Relaxed crystal structures

In3GaN4 (Cm), relaxed in r2SCAN+rVV10:
{"group": "Cm", "cell": {"a": 12.649, "b": 3.439, "c": 5.976, "beta": 117.93}, "sites": [["In", "2a", 0, 0, 0], ["In", "2a", 0.2438, 0, 0.9066], ["In", "2a", 0.4885, 0, 0.4893], ["Ga", "2a", 0.7454, 0, 0.4173], ["N", "2a", 0.1947, 0, 0.2138], ["N", "2a", 0.4335, 0, 0.0973], ["N", "2a", 0.6824, 0, 0.662], ["N", "2a", 0.9211, 0, 0.5933]]}

CsPt3In2Ga2 (P4mm), relaxed in r2SCAN+rVV10:
{"group": "P4mm", "cell": {"a": 4.458, "c": 9.5}, "sites": [["Pt", "1a", 0, 0, 0], ["In", "2c", 0.5, 0, 0.1749], ["Pt", "1b", 0.5, 0.5, 0.3267], ["Cs", "1a", 0, 0, 0.5332], ["Pt", "1b", 0.5, 0.5, 0.7449], ["Ga", "2c", 0.5, 0, 0.8627]]}

CsPt3In4Ga (P6/mmm), relaxed in r2SCAN+rVV10:
{"group": "P6/mmm", "cell": {"a": 5.36, "c": 9.893}, "sites": [["Cs", "1a", 0, 0, 0], ["Pt", "3g", 0.5, 0, 0.5], ["Ga", "1b", 0, 0, 0.5], ["In", "4h", "1/3", "2/3", 0.2626]]}

CsPt3In4Ga2 (P3m1), relaxed in r2SCAN+rVV10:
{"group": "P3m1", "cell": {"a": 4.426, "c": 14.365}, "sites": [["Pt", "1a", 0, 0, 0], ["Ga", "1b", "1/3", "2/3", 0.0466], ["Ga", "1a", 0, 0, 0.1744], ["Pt", "1b", "1/3", "2/3", 0.2202], ["In", "1c", "2/3", "1/3", 0.2809], ["Cs", "1a", 0, 0, 0.4795], ["In", "1b", "1/3", "2/3", 0.6756], ["Pt", "1c", "2/3", "1/3", 0.7381], ["In", "1a", 0, 0, 0.805], ["In", "1c", "2/3", "1/3", 0.9311]]}

CsPt3In5Ga (P-3m1), relaxed in r2SCAN+rVV10:
{"group": "P-3m1", "cell": {"a": 4.465, "c": 30.621}, "sites": [["Ga", "2d", "2/3", "1/3", 0.0302], ["Pt", "2d", "1/3", "2/3", 0.0516], ["In", "2c", 0, 0, 0.0827], ["In", "2d", "1/3", "2/3", 0.1431], ["Pt", "2c", 0, 0, 0.1734], ["In", "2d", "2/3", "1/3", 0.2048], ["In", "2c", 0, 0, 0.2638], ["Pt", "2d", "2/3", "1/3", 0.2948], ["In", "2d", "1/3", "2/3", 0.3254], ["Cs", "2d", "2/3", "1/3", 0.4184]]}

KPt3In5Ga (P-3m1), relaxed in r2SCAN+rVV10:
{"group": "P-3m1", "cell": {"a": 4.449, "c": 29.208}, "sites": [["Ga", "2d", "2/3", "1/3", 0.0315], ["Pt", "2d", "1/3", "2/3", 0.0542], ["In", "2c", 0, 0, 0.0874], ["In", "2d", "1/3", "2/3", 0.1504], ["Pt", "2c", 0, 0, 0.1825], ["In", "2d", "2/3", "1/3", 0.216], ["In", "2c", 0, 0, 0.2775], ["Pt", "2d", "2/3", "1/3", 0.3105], ["In", "2d", "1/3", "2/3", 0.3429], ["K", "2d", "2/3", "1/3", 0.4292]]}

NaPt3In5Ga (P-3m1), relaxed in r2SCAN+rVV10:
{"group": "P-3m1", "cell": {"a": 4.44, "c": 26.538}, "sites": [["Ga", "2d", "2/3", "1/3", 0.0347], ["Pt", "2d", "1/3", "2/3", 0.0597], ["In", "2c", 0, 0, 0.0965], ["In", "2d", "1/3", "2/3", 0.1656], ["Pt", "2c", 0, 0, 0.2014], ["In", "2d", "2/3", "1/3", 0.2379], ["In", "2c", 0, 0, 0.3063], ["Pt", "2d", "2/3", "1/3", 0.342], ["In", "2d", "1/3", "2/3", 0.3793], ["Na", "2d", "2/3", "1/3", 0.4534]]}

CsPt3In5Ga (Pmmn), relaxed in r2SCAN+rVV10:
{"group": "Pmmn", "origin": 1, "cell": {"a": 4.508, "b": 4.494, "c": 24.755}, "sites": [["Ga", "2a", 0, 0, 0.0001], ["Pt", "2b", 0, 0.5, 0.0509], ["In", "2a", 0, 0, 0.1184], ["In", "2a", 0, 0, 0.8806], ["Pt", "2b", 0, 0.5, 0.8174], ["In", "2a", 0, 0, 0.2444], ["In", "2a", 0, 0, 0.7481], ["Pt", "2b", 0, 0.5, 0.3103], ["In", "2a", 0, 0, 0.3672], ["Cs", "2a", 0, 0, 0.5577]]}

KPt3In5Ga (Pmmn), relaxed in r2SCAN+rVV10:
{"group": "Pmmn", "origin": 1, "cell": {"a": 4.588, "b": 4.452, "c": 23.206}, "sites": [["In", "2a", 0, 0, -0.0012], ["Pt", "2b", 0, 0.5, 0.0683], ["In", "2a", 0, 0, 0.1374], ["In", "2a", 0, 0, 0.863], ["Pt", "2b", 0, 0.5, 0.7945], ["In", "2a", 0, 0, 0.2687], ["In", "2a", 0, 0, 0.7196], ["Pt", "2b", 0, 0.5, 0.3428], ["Ga", "2a", 0, 0, 0.3896], ["K", "2a", 0, 0, 0.554]]}

CsPt3In5Ga (Pmmn), relaxed in r2SCAN+rVV10:
{"group": "Pmmn", "origin": 1, "cell": {"a": 4.6, "b": 4.452, "c": 24.337}, "sites": [["In", "2a", 0, 0, -0.0012], ["Pt", "2b", 0, 0.5, 0.0652], ["In", "2a", 0, 0, 0.131], ["In", "2a", 0, 0, 0.8695], ["Pt", "2b", 0, 0.5, 0.8042], ["In", "2a", 0, 0, 0.2556], ["In", "2a", 0, 0, 0.7321], ["Pt", "2b", 0, 0.5, 0.3263], ["Ga", "2a", 0, 0, 0.3709], ["Cs", "2a", 0, 0, 0.5575]]}

CsPt3In5Ga (R-3m), relaxed in r2SCAN+rVV10:
{"group": "R-3m", "cell": {"a": 4.479, "c": 89.562}, "sites": [["In", "6c", 0, 0, 0.6768], ["Pt", "6c", 0, 0, 0.3541], ["In", "6c", 0, 0, 0.0311], ["In", "6c", 0, 0, 0.3849], ["Pt", "6c", 0, 0, 0.062], ["In", "6c", 0, 0, 0.7392], ["In", "6c", 0, 0, 0.0929], ["Pt", "6c", 0, 0, 0.7706], ["Ga", "6c", 0, 0, 0.4419], ["Cs", "6c", 0, 0, 0.1374]]}

RbPt3In5Ga (Pmmn), relaxed in r2SCAN+rVV10:
{"group": "Pmmn", "origin": 1, "cell": {"a": 4.593, "b": 4.462, "c": 23.706}, "sites": [["In", "2a", 0, 0, -0.0012], ["Pt", "2b", 0, 0.5, 0.0668], ["In", "2a", 0, 0, 0.1342], ["In", "2a", 0, 0, 0.866], ["Pt", "2b", 0, 0.5, 0.7992], ["In", "2a", 0, 0, 0.2625], ["In", "2a", 0, 0, 0.7259], ["Pt", "2b", 0, 0.5, 0.3348], ["Ga", "2a", 0, 0, 0.3806], ["Rb", "2a", 0, 0, 0.5559]]}

RbPt3In5Ga (Pmmn), relaxed in r2SCAN:
{"group": "Pmmn", "origin": 1, "cell": {"a": 4.62, "b": 4.481, "c": 24.011}, "sites": [["In", "2a", 0, 0, -0.0012], ["Pt", "2b", 0, 0.5, 0.0662], ["In", "2a", 0, 0, 0.133], ["In", "2a", 0, 0, 0.8671], ["Pt", "2b", 0, 0.5, 0.8009], ["In", "2a", 0, 0, 0.2599], ["In", "2a", 0, 0, 0.728], ["Pt", "2b", 0, 0.5, 0.3317], ["Ga", "2a", 0, 0, 0.3768], ["Rb", "2a", 0, 0, 0.5595]]}

RbPt3In5Ga (R-3m), relaxed in r2SCAN+rVV10:
{"group": "R-3m", "cell": {"a": 4.476, "c": 87.087}, "sites": [["In", "6c", 0, 0, 0.6771], ["Pt", "6c", 0, 0, 0.3547], ["In", "6c", 0, 0, 0.032], ["In", "6c", 0, 0, 0.3863], ["Pt", "6c", 0, 0, 0.0638], ["In", "6c", 0, 0, 0.7413], ["In", "6c", 0, 0, 0.0955], ["Pt", "6c", 0, 0, 0.7736], ["Ga", "6c", 0, 0, 0.4451], ["Rb", "6c", 0, 0, 0.1394]]}

RbPt3In5Ga (P3m1), relaxed in r2SCAN+rVV10:
{"group": "P3m1", "cell": {"a": 4.496, "c": 13.724}, "sites": [["Pt", "1a", 0, 0, 0], ["In", "1b", "1/3", "2/3", 0.065], ["In", "1a", 0, 0, 0.2008], ["Pt", "1b", "1/3", "2/3", 0.2684], ["Ga", "1c", "2/3", "1/3", 0.2969], ["Rb", "1a", 0, 0, 0.4811], ["In", "1b", "1/3", "2/3", 0.6727], ["Pt", "1c", "2/3", "1/3", 0.7303], ["In", "1a", 0, 0, 0.799], ["In", "1c", "2/3", "1/3", 0.9302]]}
